Relaxed structures: I41md TaAs(001) on Fm-3m TaN(100)

4 cells of TaAs(001) on 5 of TaN(100), with [100] along [01-3]; the film is strained by +0.9% and +0.9% in the plane and −0.6% along its normal. The learned potential PET-MAD placed the film on the substrate, for up to three pairs of terminations. DFT then relaxed up to 6 Å on each side of the interface, with the rest of the substrate held and the rest of the film rigid, and the same atoms of each slab alone.

The interface (16 As, 30 N and 46 Ta atoms), relaxed in r2SCAN+rVV10:
92
Lattice="3.1032 6.2063 0 -6.2063 3.1032 0 0 0 38.4" pbc="T T F"
N -3.381 3.003 7.595
N -0.277 3.003 7.595
N -3.381 6.106 7.595
N -0.277 6.106 7.595
N 2.826 6.106 7.595
Ta -1.831 1.448 7.957
Ta -4.934 4.551 7.957
Ta -1.831 4.551 7.957
Ta 1.272 4.551 7.957
Ta -1.831 7.654 7.957
Ta -3.341 3.025 9.882
Ta -0.238 3.025 9.882
Ta -3.341 6.128 9.882
Ta -0.238 6.128 9.882
Ta 2.865 6.128 9.882
N -1.789 1.476 10.133
N -4.892 4.58 10.133
N -1.789 4.58 10.133
N 1.314 4.58 10.133
N -1.789 7.683 10.133
N -3.404 3.011 12.137
N -0.301 3.011 12.137
N -3.404 6.114 12.137
N -0.301 6.114 12.137
N 2.802 6.114 12.137
Ta -1.844 1.462 12.348
Ta -4.947 4.565 12.348
Ta -1.844 4.565 12.348
Ta 1.259 4.565 12.348
Ta -1.844 7.668 12.348
Ta 0.016 0.07 14.332
Ta 0.025 3.149 14.335
Ta -3.107 3.159 14.338
Ta -3.106 6.309 14.332
Ta 0.034 6.293 14.338
N -1.55 4.73 14.525
N -1.553 1.609 14.749
N -4.66 4.704 14.746
N 1.528 4.714 14.747
N -1.575 7.812 14.746
N -0.109 3.102 16.602
N -3.213 3.164 16.571
Ta -1.647 4.602 16.648
N -3.102 6.245 16.583
N -0.048 6.166 16.598
N -0.057 0.035 16.764
Ta -1.665 1.519 16.933
Ta -4.786 4.739 16.934
Ta 1.549 4.652 16.936
Ta -1.579 7.822 16.937
N -1.6 4.698 18.745
Ta -3.026 3.048 18.835
Ta 0.053 3.341 18.861
Ta -3.23 6.095 18.874
Ta -0.224 6.345 18.897
Ta 3.07 6.194 19.079
N -1.488 1.667 19.21
N -4.685 4.63 19.281
N 1.453 4.789 19.319
N -1.641 7.77 19.33
Ta -0.969 2.304 21.238
Ta -3.98 3.989 21.268
Ta 0.691 5.385 21.311
Ta -2.339 7.015 21.31
As 1.447 3.12 22.207
As -1.643 4.658 22.201
As 3.015 6.235 22.174
As -0.092 7.785 22.223
Ta -0.106 3.892 24.163
Ta -3.195 5.443 24.16
Ta 1.461 6.992 24.16
Ta -1.657 8.555 24.161
As 0.679 1.564 25.112
As -2.428 3.113 25.12
As 2.227 4.67 25.112
As -0.871 6.225 25.118
Ta 1.454 3.117 27.057
Ta -1.649 4.669 27.057
Ta 3.005 6.22 27.057
Ta -0.098 7.772 27.057
As -0.873 2.341 28.025
As -3.976 3.893 28.025
As 0.678 5.444 28.025
As -2.425 6.996 28.025
Ta 0.676 1.557 30.024
Ta -2.427 3.109 30.024
Ta 2.227 4.661 30.024
Ta -0.876 6.212 30.024
As -0.101 3.885 30.972
As -3.204 5.437 30.972
As 1.45 6.989 30.972
As -1.653 8.54 30.972

The strained slab of I41md TaAs(001) alone (16 As and 16 Ta atoms), relaxed in r2SCAN+rVV10:
32
Lattice="3.1032 6.2063 0 -6.2063 3.1032 0 0 0 23.04" pbc="T T F"
As -0.283 3.818 6.627
As -3.386 5.37 6.627
As 1.268 6.922 6.627
As -1.835 8.473 6.627
Ta 0.492 1.491 7.784
Ta -2.611 3.042 7.784
Ta 2.044 4.594 7.784
Ta -1.059 6.146 7.784
Ta -0.282 3.82 9.456
Ta -3.385 5.372 9.456
Ta 1.27 6.923 9.456
Ta -1.833 8.475 9.456
As 0.494 1.493 10.452
As -2.609 3.045 10.452
As 2.046 4.596 10.452
As -1.057 6.148 10.452
Ta 1.27 3.045 12.354
Ta -1.833 4.597 12.354
Ta 2.822 6.148 12.354
Ta -0.281 7.7 12.354
As -1.056 2.269 13.323
As -4.16 3.821 13.323
As 0.495 5.372 13.323
As -2.608 6.924 13.323
Ta 0.492 1.485 15.321
Ta -2.611 3.037 15.321
Ta 2.044 4.589 15.321
Ta -1.059 6.14 15.321
As -0.285 3.813 16.27
As -3.388 5.365 16.27
As 1.267 6.917 16.27
As -1.836 8.468 16.27
